Relaxed structures: amorphous Fe52B24Co13Nb11

A learned potential made each cell by melting and quenching, and DFT then relaxed it at 0 K.

A cell of the glass, with its volume free (24 B, 13 Co, 52 Fe and 11 Nb atoms), relaxed in r2SCAN:
100
Lattice="10.3089 0 0 0 10.3089 0 0 0 10.3089" pbc="T T T"
Fe 3.777 8.492 0.212
Nb 1.904 5.637 0.32
Co 8.824 2.155 0.371
Fe 8.282 7.737 0.411
B 1.963 3.393 0.521
Fe 1.504 1.402 0.592
Nb 4.322 3.389 0.745
Fe 5.858 7.871 0.953
Fe 7.756 10.134 1.069
Fe 8.172 4.297 1.28
Fe 9.835 6.277 1.349
B 4.679 1.3 1.352
B 0.943 9.844 1.517
Fe 0.242 3.621 1.653
Fe 3.011 0.07 1.797
Co 5.454 9.939 1.838
B 6.128 4.545 1.941
Fe 1.982 8.074 2.055
Co 10.04 1.02 2.181
Nb 6.758 2.17 2.166
Nb 4.215 6.099 2.177
B 4.016 8.484 2.334
B 7.3 8.652 2.336
Fe 9.667 8.616 2.404
Co 2.586 3.833 2.454
Fe 7.427 6.472 2.458
B 9.35 4.837 2.853
Fe 1.287 5.958 2.961
Co 1.688 1.956 3.294
Fe 4.23 1.669 3.4
Fe 9.013 2.807 3.502
Fe 5.045 3.892 3.527
Fe 5.657 7.933 3.519
Co 1.41 9.884 3.636
Fe 8.523 0.464 3.8
Fe 7.352 4.551 3.791
B 0.995 7.802 3.903
Fe 6.206 10.275 3.999
Co 3.897 9.728 4.05
Fe 0.563 4.052 4.238
Fe 7.861 8.511 4.252
Fe 2.959 4.966 4.441
Nb 9.383 6.431 4.422
Fe 3.167 7.518 4.381
Fe 6.692 2.182 4.717
B 2.877 1.104 4.909
Fe 5.299 5.808 4.988
B 7.089 6.819 4.979
Fe 10.047 9.069 4.998
Nb 0.454 1.329 5.533
B 8.608 2.101 5.542
B 6.215 3.972 5.477
Fe 4.357 3.091 5.614
Fe 5.281 8.229 5.866
B 0.137 5.048 6.038
Fe 2.304 9.632 5.976
Fe 1.87 3.735 6.185
Fe 7.836 5.146 6.18
Nb 1.16 7.084 6.222
Nb 7.87 0.004 6.26
Nb 5.095 0.6 6.389
Fe 8.516 7.763 6.525
Fe 3.511 5.813 6.651
B 6.446 6.665 6.67
B 3.304 7.916 6.765
Fe 9.586 3.483 6.917
Fe 2.935 1.698 6.95
Fe 7.135 2.711 7.043
B 9.571 5.862 7.31
Fe 10.206 9.443 7.339
B 3.604 3.786 7.377
Fe 5.704 4.769 7.403
B 0.948 2.444 7.588
B 1.74 8.695 7.871
Fe 9.298 1.332 8.014
Fe 1.186 5.006 8.033
Co 3.639 9.454 8.075
B 6.739 0.888 8.189
Fe 5.118 7.295 8.249
Fe 4.966 2.484 8.335
Co 7.673 6.566 8.279
Fe 1.431 0.594 8.419
Fe 2.704 7.082 8.648
Co 8.119 9.175 8.647
B 8.568 3.101 8.687
Fe 2.583 2.887 8.978
Fe 3.963 4.928 9.006
Nb 10.245 7.378 8.958
Co 5.696 9.611 9.172
Fe 9.086 4.963 9.364
B 6.754 7.886 9.393
B 7.899 0.7 9.498
Fe 0.301 3.059 9.482
Co 6.859 3.386 9.541
Fe 3.687 0.739 9.823
Fe 1.653 9.102 10.035
Fe 9.82 10.154 10.107
Co 6.095 1.331 10.181
Nb 6.327 5.62 10.214
B 4.15 6.554 10.171

A cell of the glass, with its volume free (24 B, 13 Co, 52 Fe and 11 Nb atoms), relaxed in r2SCAN:
100
Lattice="10.2829 0 0 0 10.2829 0 0 0 10.2829" pbc="T T T"
Nb 7.263 3.581 0.049
B 7.62 8.898 0.021
Co 9.56 8.619 0.108
Fe 9.631 2.555 0.219
Fe 8.037 0.657 0.31
Fe 2.193 4.123 0.541
Co 0.675 0.322 0.56
B 6.442 7.931 0.736
Fe 8.047 6.342 0.811
Fe 4.24 7.91 0.806
Fe 2.689 1.473 1.218
B 4.047 2.976 1.169
B 6.181 5.166 1.304
B 10.049 7.095 1.309
Co 5.837 9.861 1.258
Fe 9.874 4.778 1.405
B 6.651 1.583 1.516
Co 1.859 6.543 1.516
Fe 3.988 5.36 1.587
Fe 3.091 9.533 2.09
Fe 5.775 3.372 2.205
Fe 8.277 2.729 2.266
Fe 5.755 6.869 2.271
Fe 9.458 0.416 2.41
B 1.335 0.287 2.489
Nb 0.772 2.51 2.498
Nb 7.967 8.496 2.465
Fe 0.788 8.58 2.468
Fe 4.745 1.252 2.569
Fe 3.339 3.276 3.004
Fe 9.811 6.421 3.163
Fe 3.365 7.363 3.188
Nb 7.587 5.135 3.336
Fe 6.979 0.769 3.381
Fe 5.301 9.016 3.414
B 9.791 4.178 3.473
Nb 1.775 5.096 3.538
Co 2.752 0.978 3.852
Fe 4.719 5.29 4.013
B 6.546 7.273 4.124
B 8.639 0.08 4.295
Fe 8.88 2.371 4.382
Co 9.712 8.566 4.385
Fe 0.516 0.398 4.486
B 8.273 7.12 4.482
Fe 6.146 2.974 4.557
Co 2.862 8.969 4.914
Fe 1.223 7.176 5.037
Co 0.806 2.928 5.131
B 3.335 6.581 5.179
Fe 7.287 9.009 5.245
Nb 5.047 0.496 5.434
Fe 9.615 5.226 5.352
Nb 3.601 2.926 5.467
Co 4.998 7.848 5.481
B 9.186 9.885 5.898
Fe 7.586 1.179 6.023
Fe 7.008 6.262 5.966
Co 7.582 3.946 6.138
Fe 2.218 0.59 6.284
B 9.103 2.777 6.314
Fe 4.751 5.202 6.34
Nb 2.073 4.984 6.392
Fe 8.98 7.598 6.487
Fe 0.691 8.938 6.538
Fe 10.178 1.238 6.937
B 1.836 2.591 6.92
B 6.139 9.092 6.971
Fe 2.794 7.562 7.123
B 8.642 5.522 7.245
Fe 5.725 2.996 7.33
Fe 0.002 3.811 7.54
Fe 0.349 6.325 7.527
Fe 4.091 9.479 7.456
Fe 5.327 7.144 7.686
Fe 3.771 1.536 7.876
Fe 6.093 0.723 8.063
Co 6.799 5.017 8.142
Nb 8.384 9.653 8.059
Fe 3.34 3.794 8.175
Fe 8.249 2.266 8.255
B 4.812 5.165 8.34
B 10.16 8.085 8.499
Fe 0.941 9.949 8.551
B 1.54 4.81 8.734
Fe 8.134 7.072 8.76
B 3.931 8.071 9.008
Nb 1.427 2.117 9.102
Co 8.905 4.816 9.135
B 9.681 0.906 9.216
Fe 3.108 6.078 9.24
Fe 5.893 8.918 9.206
Fe 3.611 0.001 9.82
B 0.357 4.141 9.768
B 3.524 2.501 9.851
Co 0.404 6.259 9.852
Fe 5.692 6.356 9.912
Fe 4.901 4.093 10.014
Nb 1.832 8.302 10.041
Fe 5.39 1.627 10.172

A cell of the glass, with its volume free (24 B, 13 Co, 52 Fe and 11 Nb atoms), relaxed in r2SCAN:
100
Lattice="10.2707 0 0 0 10.2707 0 0 0 10.2707" pbc="T T T"
Fe 4.362 7.482 0.022
Fe 0.078 7.603 0.017
Nb 5.105 3.345 0.16
Fe 1.775 0.167 0.276
B 7.278 4.079 0.421
Fe 7.16 1.908 0.642
Nb 3.048 4.972 0.706
Fe 1.206 2.856 0.773
Fe 4.051 9.82 0.795
Fe 0.583 5.372 0.931
B 8.851 9.004 1.048
Fe 8.559 5.638 1.135
Nb 9.329 1.136 1.221
Nb 5.942 5.96 1.349
Nb 6.556 9.369 1.285
Fe 2.339 7.644 1.356
B 5.376 1.264 1.615
Fe 3.3 1.803 1.597
Fe 0.483 9.17 1.89
B 4.535 8.076 2.046
Co 9.739 3.596 2.227
B 0.329 7.045 2.179
Fe 7.046 3.748 2.369
Co 8.265 7.52 2.441
B 1.612 5.886 2.645
Fe 4.615 3.487 2.747
Fe 0.994 1.42 2.846
Co 2.129 3.898 2.761
Fe 2.646 9.803 2.759
Fe 7.073 1.208 2.937
Fe 3.685 6.135 2.926
Co 8.796 9.778 3.089
B 7.391 5.803 3.232
Fe 5.959 7.467 3.444
Fe 4.967 10.255 3.446
B 10.003 8.095 3.47
B 6.952 9.237 3.648
B 8.327 2.995 3.701
B 3.947 8.139 3.701
Fe 9.72 5.794 3.753
Fe 1.729 7.623 3.811
B 3.554 4.446 4.248
Co 0.277 3.331 4.324
B 7.47 4.402 4.286
Fe 5.566 5.25 4.386
Fe 0.719 9.848 4.445
Fe 9.024 1.347 4.547
Nb 2.957 1.962 4.525
Nb 6.098 2.524 4.805
Co 1.725 5.271 4.768
Fe 3.064 9.288 5.129
B 0.756 1.515 5.173
Fe 7.109 0.136 5.275
Fe 3.588 6.666 5.295
Nb 8.686 8.325 5.301
Co 7.662 6.077 5.385
Fe 8.749 3.679 5.682
Nb 5.623 8.381 5.706
Fe 4.577 0.651 6.085
Fe 4.013 4.152 6.227
Fe 1.127 8.033 6.214
Fe 10.065 5.773 6.495
Co 1.935 0.492 6.595
Fe 6.562 4.28 6.646
Nb 1.274 3.274 6.684
Nb 9.68 0.433 6.943
Fe 7.466 1.697 6.947
B 3.224 2.136 6.974
Co 2.185 5.905 7.076
B 7.499 9.317 7.1
B 8.239 5.215 7.282
Fe 3.351 8.315 7.345
B 6.114 0.186 7.387
Fe 4.857 6.3 7.492
Fe 7.241 7.117 7.504
Fe 5.08 2.345 7.67
Co 9.233 3.43 7.884
Fe 9.308 8.225 7.872
B 0.655 6.924 8.133
B 5.339 4.291 8.251
Fe 3.441 0.329 8.356
Co 1.319 9.112 8.426
Fe 3.341 4.36 8.466
Fe 5.476 8.858 8.586
Fe 0.591 1.762 8.945
Fe 7.067 2.89 8.852
Co 9.281 5.91 8.938
Fe 7.517 0.01 9.005
B 8.78 1.62 9.023
Fe 0.999 4.579 8.964
Fe 7.02 5.23 9.049
Fe 2.377 6.84 9.221
B 5.997 6.937 9.269
Co 2.838 2.311 9.379
B 4.882 5.537 9.501
B 3.08 8.852 9.491
Fe 5.334 0.909 9.644
Fe 9.731 9.881 9.603
Fe 7.826 7.692 9.984
Fe 9.195 3.523 10.191

A cell of the glass, with its volume free (24 B, 13 Co, 52 Fe and 11 Nb atoms), relaxed in r2SCAN:
100
Lattice="10.2514 0 0 0 10.2514 0 0 0 10.2514" pbc="T T T"
B 1.801 1.579 0.116
B 4.216 8.412 0.051
Co 6.239 7.961 0.281
Fe 10.161 2.682 0.506
Fe 2.707 9.879 0.499
Fe 5.833 2.817 0.614
Fe 7.742 1.374 0.905
B 9.62 0.645 1.02
Fe 3.673 1.823 1.041
Fe 3.751 4.424 1.021
Fe 2.634 7.389 1.045
Co 1.358 4.903 1.094
B 1.888 2.994 1.191
Fe 9.271 5.202 1.231
Fe 0.37 8.998 1.362
Fe 8.427 7.668 1.53
B 6.904 9.55 1.554
Fe 4.796 6.623 1.69
Fe 7.71 3.543 1.978
B 5.701 4.57 1.978
Nb 4.481 9.337 2.249
Fe 5.981 1.073 2.315
Nb 1.305 1.095 2.446
B 9.29 1.88 2.401
Fe 0.873 6.79 2.444
B 6.482 8.007 2.391
Fe 7.066 5.988 2.516
B 2.093 8.974 2.458
B 2.683 5.658 2.584
Fe 8.752 9.999 2.758
Co 2.63 3.518 3.025
B 9.161 6.253 3.049
B 3.68 1.483 3.111
Fe 5.095 2.977 3.062
B 9.609 8.05 3.07
Nb 0.008 3.854 3.332
B 6.524 4.345 3.619
Fe 4.481 5.267 3.694
Fe 2.95 7.481 3.756
Fe 6.61 9.679 3.916
Co 5.358 7.52 4.037
Co 2.937 10.099 4.019
Fe 7.883 7.602 4.115
Fe 0.629 9.15 4.118
Nb 7.592 2.171 4.23
Fe 9.883 1.261 4.526
Fe 8.284 4.966 4.548
Fe 5.089 1.049 4.707
Fe 0.119 6.767 4.723
B 1.449 0.672 4.936
Fe 2.24 5.423 4.867
Fe 1.294 2.815 5.316
Nb 3.692 3.029 5.346
Fe 5.906 3.764 5.469
Fe 6.288 6.037 5.538
Co 4.42 9.178 5.52
Fe 8.652 9.584 5.484
B 9.399 3.084 5.584
B 6.82 0.389 5.835
B 4.258 5.217 5.79
Fe 2.061 8.559 5.911
B 0.009 8.326 6.123
Fe 6.486 8.487 6.104
Co 0.115 4.804 6.214
Co 2.759 0.925 6.293
Fe 8.638 6.903 6.259
B 6.603 2.056 6.388
Fe 4.009 7.104 6.637
Co 8.531 1.458 6.66
Fe 0.515 0.002 6.899
Fe 5.083 0.767 7.221
Nb 7.968 4.229 7.176
Fe 0.985 6.709 7.235
B 3.388 9.593 7.228
Fe 2.692 4.652 7.29
B 2.765 2.537 7.482
Fe 5.227 4.816 7.551
Nb 0.416 2.526 7.801
Fe 7.268 9.915 7.852
B 9.305 6.229 8.034
Nb 6.796 7.05 7.991
Fe 9.465 8.512 8.106
Fe 4.876 8.808 8.287
Fe 6.663 2.332 8.486
Co 2.867 0.878 8.717
Co 4.43 2.809 8.843
Nb 2.187 8.449 8.79
Fe 8.758 1.186 9.021
Fe 0.041 4.745 9.042
B 3.857 4.685 9.158
Fe 4.355 6.65 9.215
Fe 2.146 5.859 9.316
Co 2.211 3.358 9.453
Fe 0.522 0.125 9.595
Co 8.292 3.578 9.76
Fe 8.277 6.376 9.803
Nb 5.54 0.288 9.939
Nb 6.22 5.068 10
Fe 0.177 7.131 10.044
Fe 8.404 9.335 10.166
